Relaxed crystal structures

ZrTe4 (P21/m), relaxed in r2SCAN+rVV10:
{"group": "P2_1/m", "cell": {"a": 9.966, "b": 4.011, "c": 8.562, "beta": 100.25}, "sites": [["Zr", "2e", 0.1881, 0.25, 0.1697], ["Te", "2e", 0.1239, 0.75, 0.911], ["Te", "2e", 0.1239, 0.75, 0.4046], ["Te", "2e", 0.3817, 0.75, 0.3337], ["Te", "2e", 0.395, 0.25, 0.9459]]}

ZrTe4 (P21/m), relaxed in r2SCAN+rVV10:
{"group": "P2_1/m", "cell": {"a": 11.509, "b": 4.016, "c": 14.254, "beta": 99.3}, "sites": [["Zr", "2e", 0.1815, 0.25, 0.4676], ["Zr", "2e", 0.6893, 0.25, 0.0177], ["Te", "2e", 0.1196, 0.25, 0.2504], ["Te", "2e", 0.1185, 0.25, 0.9635], ["Te", "2e", 0.2618, 0.25, 0.8276], ["Te", "2e", 0.4598, 0.25, 0.0992], ["Te", "2e", 0.6421, 0.25, 0.5708], ["Te", "2e", 0.7231, 0.25, 0.8094], ["Te", "2e", 0.7038, 0.25, 0.3918], ["Te", "2e", 1.0012, 0.25, 0.6064]]}
